Relaxed point defects in InScSi2Se6 (R3)

Each is one defect in a periodic cell, named by the atoms that it adds and removes. Nearby atoms may have rearranged, and its site needn't be the most stable one. Unless it was free, the lattice is the bulk crystal's, which may come from another functional.

Si in place of one Se atom (In5Sc5Se29Si11, charge +3, atomic moments summing to 0.5 μB), loosely relaxed in r2SCAN+rVV10:
50
Lattice="0 -7.5063 -6.7493 9.751 -5.6297 0 -3.2503 -9.3829 6.7493" pbc="T T T"
In 3.524 -9.458 -6.453
Si 0.056 -7.687 -5.951
Se 8.742 -11.417 -5.199
Se 8.647 -15.052 -5.052
Se 2.181 -7.547 -5.148
Se 5.43 -13.081 -4.972
Se 2.083 -11.239 -4.915
Se 5.608 -9.498 -4.796
Se 1.05 -5.34 -1.781
Se 7.563 -16.815 -1.664
Se 4.409 -14.982 -1.667
Se 7.612 -13.157 -1.726
Se 1.075 -13.137 -1.714
Se 4.331 -11.201 -1.702
Se 1.146 -9.374 -1.693
Se 7.679 -9.343 -1.673
Se 4.24 -7.499 -1.745
Si 6.524 -11.241 -1.071
Si 3.238 -5.553 -1.094
Si 3.341 -16.88 -0.999
Si -0.002 -11.239 -1.028
In 0.144 -7.314 -0.222
In 6.617 -18.901 -0.123
Sc 0.049 -15.046 -0.055
Sc 6.542 -14.917 0.033
In 3.252 -13.124 0.039
In 6.408 -7.502 0.013
Sc 3.278 -9.386 0.064
Sc -0.125 -3.929 0.267
Si 0.068 -11.39 1.243
Si 6.483 -11.259 1.207
Si 3.226 -5.611 1.18
Si 3.17 -16.862 1.294
Se 5.503 -16.871 1.715
Se 2.118 -7.541 1.746
Se -1.067 -13.289 1.783
Se 5.427 -13.191 1.81
Se 2.248 -11.255 1.843
Se 5.365 -9.369 1.845
Se 2.052 -14.999 1.857
Se -1.057 -5.771 1.85
Se -1.165 -9.595 2.124
Si -2.648 -10.863 3.451
Se 4.132 -14.929 4.918
Se -2.04 -7.514 4.862
Se 1.055 -12.998 5.053
Se 4.37 -11.272 5.056
Se 1.15 -9.403 5.101
Si 6.382 -14.984 5.226
Sc 3.275 -13.146 6.741

Si in place of one Se atom (In5Sc5Se29Si11, charge -1, atomic moments summing to 0.4 μB), loosely relaxed in r2SCAN+rVV10:
50
Lattice="0 -7.5063 -6.7493 9.751 -5.6297 0 -3.2503 -9.3829 6.7493" pbc="T T T"
Si 0.025 -7.505 -5.645
Se 8.716 -15.07 -5.041
Se 5.462 -13.111 -5.023
Se 2.127 -11.251 -5.036
Se 8.625 -11.273 -5.006
Se 5.475 -9.482 -5.013
Se 2.222 -7.437 -5.038
Se 1.033 -13.124 -1.866
Se 7.542 -16.806 -1.775
Se 4.396 -15.036 -1.776
Se 7.565 -13.173 -1.762
Se 7.606 -9.406 -1.77
Se 1.133 -9.348 -1.776
Se 4.326 -7.57 -1.775
Se 1.062 -5.598 -1.78
Se 4.255 -11.324 -1.677
Si -0.008 -11.242 -1.172
Si 3.263 -5.643 -1.168
Si 6.462 -11.287 -1.117
Si 3.262 -16.862 -1.023
Sc 0.03 -14.921 -0.051
Sc 0.016 -3.748 -0.057
In 0.046 -18.74 -0.004
In 6.498 -18.748 -0.037
Sc 6.465 -14.994 -0.011
Sc 3.248 -9.426 -0.016
In -0.002 -7.515 -0.003
In 6.504 -7.532 -0.012
In 3.126 -13.333 0.16
Si 6.509 -11.272 1.15
Si 0.001 -11.223 1.1
Si 3.268 -5.627 1.101
Si 3.254 -16.836 1.273
Se 5.503 -16.885 1.733
Se -1.07 -13.149 1.708
Se -1.15 -9.36 1.741
Se 2.21 -7.546 1.723
Se -1.029 -5.568 1.723
Se 5.484 -13.188 1.807
Se 2.166 -11.142 1.771
Se 5.363 -9.387 1.758
Si 1.959 -15.016 1.917
Se 1.15 -13.151 4.947
Se 4.319 -14.989 4.988
Se -2.153 -11.291 4.962
Se 4.292 -11.278 5.022
Se 1.082 -9.32 5.027
Se -2.121 -7.481 4.96
Si 6.525 -15.006 5.586
Sc 3.268 -13.136 6.732

Se in place of one Sc atom (In5Sc4Se31Si10, charge -1), relaxed in r2SCAN+rVV10:
50
Lattice="0 -7.5063 -6.7493 9.751 -5.6297 0 -3.2503 -9.3829 6.7493" pbc="T T T"
Si 0.008 -7.462 -5.595
Se 2.161 -11.242 -5.054
Se 5.396 -9.396 -5.072
Se 2.238 -7.455 -5.056
Se 8.734 -15.05 -5.011
Se 5.475 -13.096 -5.035
Se 8.584 -11.264 -4.915
Se 4.369 -15.02 -1.797
Se 1.041 -13.263 -1.766
Se 7.582 -13.174 -1.789
Se 4.326 -11.238 -1.774
Se 7.663 -9.378 -1.775
Se 4.332 -7.605 -1.776
Se 1.074 -5.623 -1.763
Se 7.559 -16.88 -1.708
Se 1.144 -9.486 -1.726
Si 3.204 -16.943 -1.265
Si 6.52 -11.263 -1.154
Si 3.285 -5.681 -1.162
Si -0.015 -11.354 -1.056
Se -0.044 -15.038 -0.01
Sc 6.473 -15.003 -0.04
In 3.212 -13.172 -0.03
Sc 3.261 -9.427 -0.005
In 0.026 -7.522 -0.036
In 6.525 -7.507 -0.025
Sc 0.043 -3.739 -0.015
In 6.587 -18.744 0.183
Si 3.141 -16.832 1.018
Si 6.522 -11.248 1.115
Si 3.276 -5.629 1.101
Si -0.065 -11.271 1.23
Se 5.314 -16.748 1.706
Se 2.023 -14.967 1.737
Se 5.448 -13.161 1.738
Se 2.199 -11.263 1.707
Se 5.384 -9.373 1.749
Se -1.135 -9.281 1.685
Se 2.218 -7.555 1.717
Se -1.032 -5.557 1.719
Se -1.331 -12.847 2.159
Se 1.207 -9.726 4.547
Se 4.317 -14.949 4.972
Se 1.169 -13.202 4.955
Se -2.225 -11.244 5.001
Se 4.473 -11.309 5.089
Se -2.082 -7.454 5.05
Si 6.504 -14.954 5.643
In 0.057 -11.166 6.558
Sc 3.272 -13.102 6.722

Se in place of one Sc atom (In5Sc4Se31Si10, charge -3), loosely relaxed in r2SCAN+rVV10:
50
Lattice="0 -7.5063 -6.7493 9.751 -5.6297 0 -3.2503 -9.3829 6.7493" pbc="T T T"
Si 0.065 -7.507 -5.576
Se 2.112 -11.21 -5.053
Se 8.681 -15.083 -5.025
Se 5.406 -13.119 -4.982
Se 8.599 -11.304 -4.96
Se 5.441 -9.485 -5.001
Se 2.186 -7.513 -4.889
Se 1.017 -12.997 -2.236
Se 4.376 -15.106 -1.858
Se 4.305 -11.115 -1.875
Se 7.516 -16.853 -1.808
Se 7.516 -13.174 -1.827
Se 7.63 -9.36 -1.777
Se 1.084 -9.358 -1.732
Se 4.262 -7.593 -1.663
Se 1.036 -5.597 -1.736
Si -0.029 -11.331 -1.231
Si 6.487 -11.247 -1.204
Si 3.24 -5.63 -1.115
Si 3.093 -16.845 -1.05
In 3.149 -13.047 -0.4
Sc 6.424 -15.063 -0.078
Sc 3.241 -20.618 0.005
In 6.653 -18.901 -0.033
In -0.019 -18.536 -0.014
Sc 3.159 -9.412 0.022
In -0.044 -7.538 -0.03
Sc 0.003 -3.728 -0.023
In 6.475 -7.527 0.052
Se 1.34 -14.627 0.463
Si -0.083 -11.348 1.07
Si 6.429 -11.308 1.056
Si 3.212 -5.619 1.143
Si 3.271 -16.903 1.247
Se 5.292 -13.203 1.582
Se -1.178 -9.373 1.623
Se 5.506 -16.918 1.66
Se 2.139 -11.225 1.651
Se 5.318 -9.44 1.743
Se 2.159 -7.551 1.749
Se -1.125 -5.61 1.674
Se -1.265 -13.022 1.942
Se 2.397 -15.228 2.494
Se 1.076 -9.593 4.764
Se -2.149 -7.512 4.896
Se 1.099 -13.14 5.023
Se -2.227 -11.27 5.012
Se 4.293 -15.011 5.117
Se 4.31 -11.27 5.147
Si 6.537 -14.943 5.649

Se in place of one Sc atom (In5Sc4Se31Si10, charge -2, atomic moments summing to 0.7 μB), relaxed in r2SCAN+rVV10:
50
Lattice="0 -7.5063 -6.7493 9.751 -5.6297 0 -3.2503 -9.3829 6.7493" pbc="T T T"
Si 0.057 -7.529 -5.595
Se 8.659 -15.084 -5.032
Se 5.406 -13.122 -4.996
Se 8.614 -11.302 -4.992
Se 2.106 -11.214 -5.045
Se 5.449 -9.516 -4.993
Se 2.166 -7.542 -4.873
Se 0.993 -12.975 -2.208
Se 4.282 -11.125 -1.861
Se 7.494 -16.84 -1.785
Se 4.334 -15.073 -1.788
Se 7.508 -13.176 -1.805
Se 7.618 -9.367 -1.782
Se 1.077 -9.314 -1.749
Se 4.264 -7.567 -1.691
Se 1.033 -5.576 -1.747
Si -0.038 -11.271 -1.249
Si 6.467 -11.246 -1.193
Si 3.154 -16.906 -1.058
Si 3.232 -5.614 -1.122
In 3.076 -13.034 -0.358
In 6.649 -18.933 -0.069
In -0.028 -18.572 0.008
Sc 6.43 -15.044 -0.046
Sc 3.174 -9.377 -0.002
In -0.047 -7.507 -0.028
In 6.471 -7.53 0.028
Sc 6.491 -3.759 -0.007
Sc -0.013 -3.731 -0.021
Se 1.167 -14.648 0.529
Si -0.043 -11.268 1.046
Si 6.413 -11.299 1.068
Si 3.209 -5.617 1.137
Si 3.319 -16.98 1.244
Se 5.266 -13.194 1.598
Se 5.553 -16.975 1.689
Se 2.157 -11.21 1.662
Se -1.178 -9.367 1.67
Se 5.31 -9.418 1.741
Se 2.151 -7.546 1.747
Se -1.137 -5.61 1.683
Se -1.105 -13.093 1.849
Se 2.465 -15.233 2.438
Se 1.076 -9.481 4.868
Se -2.121 -7.535 4.894
Se 1.105 -13.127 5.013
Se -2.202 -11.297 4.991
Se 4.308 -15.013 5.083
Se 4.321 -11.295 5.088
Si 6.553 -14.972 5.626

Se in place of one In atom (In4Sc5Se31Si10, charge +1), relaxed in r2SCAN+rVV10:
50
Lattice="0 -7.5063 -6.7493 9.751 -5.6297 0 -3.2503 -9.3829 6.7493" pbc="T T T"
In 3.251 -9.37 -6.732
Si 0 -7.502 -5.607
Se 8.692 -15.066 -4.983
Se 8.594 -11.267 -4.976
Se 2.096 -11.246 -4.964
Se 5.435 -9.431 -4.996
Se 2.196 -7.447 -4.995
Se 5.421 -13.141 -4.949
Se 7.534 -16.873 -1.782
Se 4.36 -15.021 -1.808
Se 1.067 -13.151 -1.797
Se 7.616 -13.189 -1.753
Se 4.315 -11.254 -1.772
Se 7.638 -9.379 -1.767
Se 1.109 -9.333 -1.745
Se 4.322 -7.556 -1.747
Se 1.016 -5.645 -1.698
Si -0.029 -11.26 -1.153
Si 3.241 -16.911 -1.147
Si 6.507 -11.251 -1.141
Si 3.252 -5.658 -1.098
In 6.478 -18.802 -0.008
Sc 6.466 -15.052 -0.037
Sc -0.006 -15.002 -0.029
In 3.239 -13.168 -0.014
Sc 3.283 -9.405 -0.009
Se -0.01 -7.514 -0.029
In 6.509 -7.518 0.015
Sc 6.478 -3.765 0.006
Sc -0.001 -3.715 -0.006
Si 3.245 -16.888 1.124
Si 0.018 -11.259 1.108
Si 6.486 -11.298 1.122
Si 3.221 -5.623 1.17
Se 5.45 -16.863 1.737
Se -1.067 -13.164 1.74
Se 5.431 -13.217 1.735
Se 2.205 -11.226 1.735
Se -1.128 -9.338 1.695
Se 2.114 -7.571 1.714
Se -1.024 -5.649 1.695
Se 2.1 -15.012 1.752
Se 5.387 -9.406 1.78
Se 4.279 -14.99 5.012
Se 1.09 -13.149 4.992
Se -2.177 -11.298 4.989
Se 4.3 -11.327 4.983
Se 1.037 -9.35 4.99
Se -2.136 -7.511 4.979
Si 6.483 -15.02 5.622

Se in place of one In atom (In4Sc5Se31Si10, charge -1), loosely relaxed in r2SCAN+rVV10:
50
Lattice="0 -7.5063 -6.7493 9.751 -5.6297 0 -3.2503 -9.3829 6.7493" pbc="T T T"
In 3.291 -9.412 -6.741
Si 0.032 -7.547 -5.607
Se 8.716 -15.117 -5.036
Se 5.464 -13.061 -5.011
Se 8.664 -11.281 -4.973
Se 2.107 -11.244 -4.998
Se 5.512 -9.418 -4.982
Se 2.232 -7.51 -4.995
Se 7.338 -13.019 -2.103
Se 1.065 -13.18 -1.764
Se 4.168 -11.115 -1.766
Se 7.609 -9.297 -1.796
Se 1.13 -5.508 -1.839
Se 7.552 -16.887 -1.74
Se 4.458 -14.995 -1.733
Se 0.925 -9.34 -1.722
Se 4.315 -7.513 -1.727
Si 6.377 -11.122 -1.217
Si 3.32 -16.874 -1.113
Si -0.039 -11.317 -1.061
Si 3.243 -5.58 -1.125
Se -0.693 -7.889 -0.267
Sc 0.042 -3.864 -0.091
Sc 3.295 -20.624 0.012
Sc 0.049 -15.05 -0.002
Sc 6.732 -14.92 -0.002
In 3.28 -13.147 -0.034
In 6.507 -7.477 0.003
In 6.536 -18.769 0.057
Sc 3.146 -9.237 0.086
Si 6.457 -11.217 1.058
Si 3.236 -5.641 1.148
Si 3.335 -16.878 1.151
Si 0.018 -11.309 1.223
Se -1.105 -5.711 1.59
Se 5.538 -16.803 1.746
Se 5.464 -13.163 1.69
Se 2.245 -11.255 1.724
Se 2.16 -15.016 1.765
Se -0.999 -13.286 1.764
Se 5.344 -9.351 1.752
Se 2.17 -7.5 1.795
Se -1.071 -9.566 2.093
Se 4.347 -14.946 5.011
Se 1.211 -13.107 5.017
Se -2.158 -11.315 5.006
Se 4.382 -11.288 5.014
Se 1.122 -9.35 5.016
Se -2.084 -7.505 5.015
Si 6.545 -15.026 5.627

Se in place of one In atom (In4Sc5Se31Si10, charge -3), relaxed in r2SCAN+rVV10:
50
Lattice="0 -7.5063 -6.7493 9.751 -5.6297 0 -3.2503 -9.3829 6.7493" pbc="T T T"
Si 0.013 -7.511 -5.605
Se 5.478 -13.067 -5.089
Se 8.73 -15.068 -5.013
Se 2.162 -11.287 -5.015
Se 8.644 -11.238 -5.011
Se 5.479 -9.43 -5.026
Se 2.221 -7.484 -5.015
Se 7.421 -13.095 -2.111
Se 1.264 -9.54 -2.002
Se 4.399 -14.974 -1.767
Se 4.305 -11.137 -1.757
Se 4.34 -7.498 -1.805
Se 1.061 -5.573 -1.792
Se 7.534 -16.877 -1.703
Se 1.016 -13.172 -1.683
Se 7.646 -9.355 -1.744
Si 6.51 -11.274 -1.174
Si 3.201 -5.611 -1.178
Si 3.294 -16.852 -1.127
Si 0.002 -11.147 -1.116
In 3.282 -13.075 -0.077
Sc 3.097 -9.265 -0.09
In 6.555 -18.743 0.033
Sc 0.043 -15.022 -0.011
Sc 6.599 -14.934 0.03
In 6.495 -7.561 0.026
Sc 0.003 -3.932 0.032
In 3.251 -1.924 -0.004
Se -1.006 -8.165 0.085
Si 3.297 -16.88 1.135
Si 6.561 -11.235 1.115
Si 3.249 -5.694 1.086
Si 0.011 -11.249 1.179
Se -0.987 -13.242 1.735
Se 5.398 -13.121 1.744
Se 2.228 -11.206 1.702
Se 5.28 -9.391 1.658
Se 5.476 -16.852 1.773
Se 2.148 -15.008 1.752
Se 2.221 -7.54 1.758
Se -1.122 -5.36 1.935
Se -1.147 -9.597 2.191
Se 4.336 -14.981 5.003
Se 1.178 -13.117 4.986
Se 4.362 -11.264 4.993
Se 1.093 -9.361 5.023
Se -2.099 -7.515 5.006
Se -2.2 -11.343 5.05
Si 6.527 -15.029 5.633
Sc 3.281 -13.126 6.703

Se in place of one In atom (In4Sc5Se31Si10, charge -2, atomic moments summing to 0.7 μB), relaxed in r2SCAN+rVV10:
50
Lattice="0 -7.5063 -6.7493 9.751 -5.6297 0 -3.2503 -9.3829 6.7493" pbc="T T T"
Si 0.031 -7.516 -5.605
Se 8.726 -15.071 -5.015
Se 5.461 -13.054 -5.047
Se 2.14 -11.249 -4.991
Se 8.662 -11.246 -4.995
Se 5.498 -9.418 -5.003
Se 2.236 -7.493 -5.003
Se 7.339 -13.035 -2.144
Se 4.428 -14.995 -1.758
Se 1.13 -9.452 -1.846
Se 7.632 -9.308 -1.765
Se 4.321 -7.5 -1.751
Se 1.087 -5.54 -1.805
Se 7.574 -16.89 -1.732
Se 1.072 -13.2 -1.741
Se 4.235 -11.115 -1.748
Si 6.44 -11.17 -1.188
Si 3.311 -16.875 -1.123
Si 0.018 -11.268 -1.101
Si 3.213 -5.591 -1.14
Se -0.936 -8.005 -0.191
Sc 3.291 -20.624 -0.012
In 6.561 -18.753 0.037
Sc 0.051 -15.037 -0.007
Sc 6.653 -14.943 -0.008
In 3.3 -13.115 -0.044
Sc 3.124 -9.248 0.027
In 6.498 -7.507 0.025
Sc 0.024 -3.89 -0.014
In 3.269 -1.916 -0.002
Si 3.321 -16.878 1.141
Si 6.537 -11.207 1.098
Si 3.23 -5.662 1.129
Si 0.03 -11.286 1.187
Se -0.987 -13.263 1.749
Se 5.466 -13.138 1.708
Se 2.248 -11.244 1.724
Se 5.312 -9.363 1.712
Se 5.515 -16.829 1.753
Se 2.165 -15.008 1.758
Se 2.177 -7.513 1.785
Se -1.101 -5.474 1.826
Se -1.083 -9.564 2.082
Se 4.342 -14.96 5.012
Se 1.195 -13.115 5.007
Se -2.179 -11.326 5.028
Se 4.383 -11.284 5.001
Se 1.111 -9.364 5.021
Se -2.081 -7.514 5.004
Si 6.539 -15.024 5.63

Se in place of one Si atom (In5Sc5Se31Si9, charge +2), loosely relaxed in r2SCAN+rVV10:
50
Lattice="0 -7.5063 -6.7493 9.751 -5.6297 0 -3.2503 -9.3829 6.7493" pbc="T T T"
Se 0.045 -7.532 -5.543
Se 5.465 -13.123 -5.054
Se 8.695 -15.232 -4.982
Se 2.147 -11.241 -5.033
Se 8.507 -11.198 -4.962
Se 5.58 -9.522 -4.956
Se 2.414 -7.393 -4.96
Se 7.528 -16.81 -1.759
Se 1.066 -13.137 -1.797
Se 4.286 -11.221 -1.76
Se 1.114 -9.357 -1.793
Se 7.618 -9.373 -1.757
Se 4.306 -7.577 -1.803
Se 1.052 -5.619 -1.818
Se 4.353 -14.981 -1.721
Se 7.569 -13.151 -1.741
Si 3.249 -5.655 -1.179
Si 3.265 -16.891 -1.11
Si 6.474 -11.25 -1.119
Si -0.019 -11.229 -1.146
Sc 0.067 -14.939 -0.066
Sc 0.034 -3.829 -0.087
In 6.494 -18.654 0
Sc 6.497 -14.967 0.011
In 3.242 -13.1 0.007
Sc 3.209 -9.387 -0.027
In 6.407 -7.596 -0.005
In -0.001 -7.515 -0.006
Si -0.015 -11.232 1.127
Si 3.261 -5.638 1.094
Si 3.278 -16.913 1.165
Si 6.452 -11.224 1.155
Se -1.079 -13.173 1.721
Se 2.16 -7.531 1.737
Se 5.463 -16.811 1.794
Se 2.025 -15.107 1.837
Se 5.418 -13.166 1.785
Se 2.181 -11.235 1.753
Se -1.144 -9.35 1.784
Se 5.294 -9.365 1.797
Se -1.092 -5.476 1.779
Se 1.144 -13.161 4.914
Se -2.136 -11.283 5.04
Se 4.347 -11.288 4.992
Se 1.067 -9.38 5.023
Se -2.128 -7.496 5.047
Se 4.349 -15.029 5.051
Si 6.535 -15.02 5.538
Sc 3.225 -13.156 6.656
In 0.125 -11.332 6.744

Se in place of one Si atom (In5Sc5Se31Si9, charge -2), loosely relaxed in r2SCAN+rVV10:
50
Lattice="0 -7.5063 -6.7493 9.751 -5.6297 0 -3.2503 -9.3829 6.7493" pbc="T T T"
In 3.305 -9.343 -6.686
Si -0.024 -7.564 -5.647
Se 8.679 -15.147 -5.152
Se 8.6 -11.318 -4.978
Se 2.115 -11.24 -5.029
Se 2.172 -7.481 -4.981
Se 5.482 -9.431 -4.913
Se 7.617 -9.427 -1.79
Se 0.41 -6.073 -1.795
Se 4.421 -15.014 -1.688
Se 7.405 -13.285 -1.715
Se 1.089 -13.211 -1.698
Se 4.28 -11.322 -1.717
Se 1.098 -9.425 -1.706
Se 4.386 -7.682 -1.706
Se 7.595 -16.878 -1.631
Se 2.564 -4.958 -1.515
Si 3.299 -16.881 -1.058
Si 0.047 -11.3 -1.053
Si 6.477 -11.288 -1.108
Sc 0.193 -3.915 -0.269
Sc 3.353 -9.293 -0.119
In 6.461 -7.575 -0.126
Sc 0.038 -15.028 0.04
In 6.55 -18.793 0.117
Sc 6.499 -15.038 0.074
In 3.297 -13.143 0.08
In -0.079 -7.656 0.214
Si 3.15 -5.518 0.711
Si 3.272 -16.909 1.214
Si 0.086 -11.307 1.216
Si 6.536 -11.231 1.163
Se 5.313 -5.557 1.449
Se 2.257 -7.432 1.586
Se 5.47 -16.864 1.84
Se 2.135 -15.019 1.826
Se -0.999 -13.222 1.836
Se 5.51 -13.178 1.816
Se 2.274 -11.191 1.782
Se 5.387 -9.378 1.804
Se -1.027 -5.572 1.773
Se -1.128 -9.472 1.889
Se 4.329 -14.938 4.942
Se -2.124 -11.239 4.953
Se 4.477 -11.219 5.039
Se 1.122 -9.222 5.036
Se -2.07 -7.479 5.039
Se 1.374 -12.711 5.052
Si 6.503 -14.995 5.588
Sc 3.285 -13.071 6.67

Se in place of one Si atom (In5Sc5Se31Si9, charge +1, atomic moments summing to 0.7 μB), relaxed in r2SCAN+rVV10:
50
Lattice="0 -7.5063 -6.7493 9.751 -5.6297 0 -3.2503 -9.3829 6.7493" pbc="T T T"
Se 0.029 -7.517 -5.282
Se 8.546 -15.318 -5.006
Se 5.445 -13.102 -5.043
Se 2.124 -11.241 -5.03
Se 8.479 -11.045 -4.981
Se 5.506 -9.437 -4.983
Se 2.512 -7.442 -4.998
Se 7.547 -16.839 -1.771
Se 4.381 -14.994 -1.77
Se 1.08 -13.152 -1.808
Se 7.571 -13.165 -1.785
Se 4.292 -11.219 -1.776
Se 1.12 -9.364 -1.807
Se 7.616 -9.383 -1.786
Se 4.315 -7.554 -1.796
Se 1.041 -5.616 -1.817
Si 3.261 -16.883 -1.154
Si 6.488 -11.259 -1.152
Si 0 -11.249 -1.16
Si 3.235 -5.64 -1.177
In 6.496 -18.682 -0.017
Sc 0.082 -14.955 -0.04
Sc 6.507 -14.983 -0.022
In 3.269 -13.119 -0.018
Sc 3.224 -9.387 -0.037
In 6.42 -7.571 -0.015
In -0.008 -7.534 -0.02
Sc -0.009 -3.843 -0.042
Si 3.285 -16.874 1.121
Si -0.007 -11.25 1.112
Si 6.477 -11.26 1.123
Si 3.249 -5.623 1.095
Se -1.069 -13.175 1.728
Se 2.19 -11.226 1.723
Se 2.182 -7.542 1.718
Se 5.468 -16.803 1.763
Se 2.133 -15.006 1.782
Se 5.436 -13.187 1.753
Se -1.144 -9.376 1.76
Se 5.306 -9.407 1.77
Se -1.074 -5.611 1.761
Se 1.133 -13.148 4.922
Se 4.328 -11.286 4.961
Se 1.069 -9.35 4.976
Se 4.373 -15 5.13
Se -2.192 -11.26 5.126
Se -2.136 -7.539 5.122
Si 6.52 -15.015 5.806
Sc 3.216 -13.113 6.692
In 0.082 -11.3 6.713

Se in place of one Si atom (In5Sc5Se31Si9, charge -1, atomic moments summing to 0.7 μB), relaxed in r2SCAN+rVV10:
50
Lattice="0 -7.5063 -6.7493 9.751 -5.6297 0 -3.2503 -9.3829 6.7493" pbc="T T T"
Si -0.01 -7.527 -5.6
Se 5.329 -13.063 -5.25
Se 2.106 -11.274 -5.163
Se 8.636 -15.064 -5.002
Se 8.625 -11.274 -4.95
Se 5.463 -9.433 -4.951
Se 2.193 -7.487 -4.982
Se 7.574 -9.432 -1.778
Se 4.448 -7.803 -1.764
Se 7.574 -16.861 -1.658
Se 4.415 -15.006 -1.708
Se 1.066 -13.186 -1.724
Se 7.46 -13.249 -1.709
Se 4.264 -11.347 -1.742
Se 1.098 -9.386 -1.742
Se 0.596 -5.782 -1.669
Se 3.035 -5.307 -1.632
Si 3.301 -16.88 -1.08
Si 0.026 -11.266 -1.084
Si 6.449 -11.303 -1.091
Sc 3.312 -9.369 -0.103
Sc 3.322 -20.574 -0.042
In 0.056 -18.718 -0.008
Sc 0.027 -15.014 0.024
In 6.455 -7.553 -0.04
Sc -0.089 -3.791 -0.045
In 6.555 -18.773 0.094
Sc 6.489 -15.028 0.07
In 3.265 -13.163 0.06
In -0.091 -7.594 0.13
Si 3.195 -5.552 0.709
Si 3.268 -16.907 1.193
Si 0.057 -11.268 1.185
Si 6.48 -11.243 1.184
Se 2.258 -7.45 1.545
Se 5.46 -16.855 1.829
Se 2.123 -15.024 1.811
Se -1.005 -13.196 1.81
Se 5.459 -13.188 1.817
Se 2.248 -11.198 1.759
Se 5.345 -9.373 1.811
Se -1.092 -5.588 1.829
Se -1.129 -9.424 1.863
Se 4.327 -14.983 4.997
Se 1.434 -12.73 5.003
Se -2.175 -11.322 5.011
Se 4.471 -11.231 5.032
Se 1.119 -9.24 5.009
Se -2.085 -7.522 5.035
Si 6.508 -15.034 5.63

One In vacancy (In9Sc10Se60Si20, charge -3), relaxed in r2SCAN+rVV10:
99
Lattice="-6.5007 11.2595 0 3.2503 -1.8766 13.4987 9.751 9.3829 -6.7493" pbc="T T T"
Si 9.748 9.393 -5.611
Si 6.495 15.017 -5.623
Se 8.607 11.272 -5.005
Se 5.44 13.09 -5.007
Se 5.357 16.889 -4.998
Se 2.185 18.729 -5
Se 1.055 5.678 -1.752
Se 4.407 7.522 -1.753
Se 7.534 9.371 -1.811
Se -2.213 11.3 -1.752
Se 1.087 13.158 -1.754
Se 1.06 16.935 -1.757
Se 4.358 18.752 -1.817
Se 1.047 9.35 -1.745
Se 4.27 11.319 -1.731
Se 7.589 13.143 -1.74
Se 4.278 14.946 -1.733
Se -2.19 14.988 -1.746
Si 3.262 5.665 -1.137
Si 6.5 11.216 -1.13
Si -0.013 11.273 -1.131
Si 3.279 16.933 -1.138
In 0.008 3.763 0.001
Sc 0.005 7.519 -0.01
Sc 6.682 7.628 -0.011
In -3.26 9.394 0.008
In 3.312 9.392 -0.006
Sc 3.238 13.149 -0.006
Sc -3.247 13.158 -0.004
In 6.484 15.024 0.003
In 0.022 15.089 0.016
Si 3.273 5.645 1.127
Si -0.006 11.266 1.135
Si 6.54 11.29 1.141
Si 3.191 16.939 1.133
Se 2.192 3.726 1.741
Se 5.453 5.721 1.744
Se 2.111 7.515 1.737
Se -1.075 9.338 1.744
Se 5.441 9.357 1.747
Se -1.147 13.143 1.744
Se 5.311 13.144 1.731
Se 2.176 14.949 1.728
Se 5.406 16.926 1.739
Se -1.064 5.679 1.75
Se 8.605 7.498 1.805
Se -4.312 11.311 1.755
Se 2.177 11.282 1.756
Se 8.658 11.32 1.81
Se 1.062 1.938 4.932
Se 4.401 3.766 5.024
Se 1.015 5.56 5.002
Se 7.572 5.59 5.006
Se 4.295 7.542 4.991
Se -2.23 7.57 5.004
Se 10.807 7.55 4.984
Se 1.098 9.38 5.014
Se 7.62 9.388 4.99
Se -2.212 11.242 4.999
Se 4.303 11.218 5
Se 1.044 13.166 4.997
Se 7.542 13.184 5
Se 4.371 15.015 4.999
Si 3.171 1.896 5.616
Si -0.044 7.481 5.619
Si 6.486 7.502 5.608
Si 3.23 13.135 5.616
Sc -0.031 3.554 6.744
Sc 6.479 3.747 6.746
In 3.175 5.582 6.732
Sc 3.213 9.366 6.735
Sc 9.742 9.381 6.731
Sc -3.451 9.473 6.737
In 6.49 11.255 6.743
Sc 6.488 15.015 6.748
In 9.742 5.643 6.751
In -0.091 11.236 6.766
Si 3.216 1.815 7.887
Si -0.054 7.5 7.88
Si 6.486 7.505 7.873
Si 3.236 13.134 7.882
Se 5.451 1.948 8.478
Se 2.114 3.74 8.496
Se 8.627 3.768 8.498
Se -1.065 5.557 8.486
Se 5.424 5.596 8.493
Se 2.163 7.547 8.478
Se 8.68 7.566 8.497
Se -1.194 9.376 8.492
Se 5.352 9.39 8.486
Se 2.178 11.213 8.488
Se 5.436 13.176 8.498
Se 2.198 -0.038 8.556
Se 4.382 0.011 11.748
Se 1.061 1.84 11.739
Se 1.115 5.638 11.747
Se -2.198 7.471 11.749
Si -0.011 3.753 12.359
Si -3.255 9.396 12.369
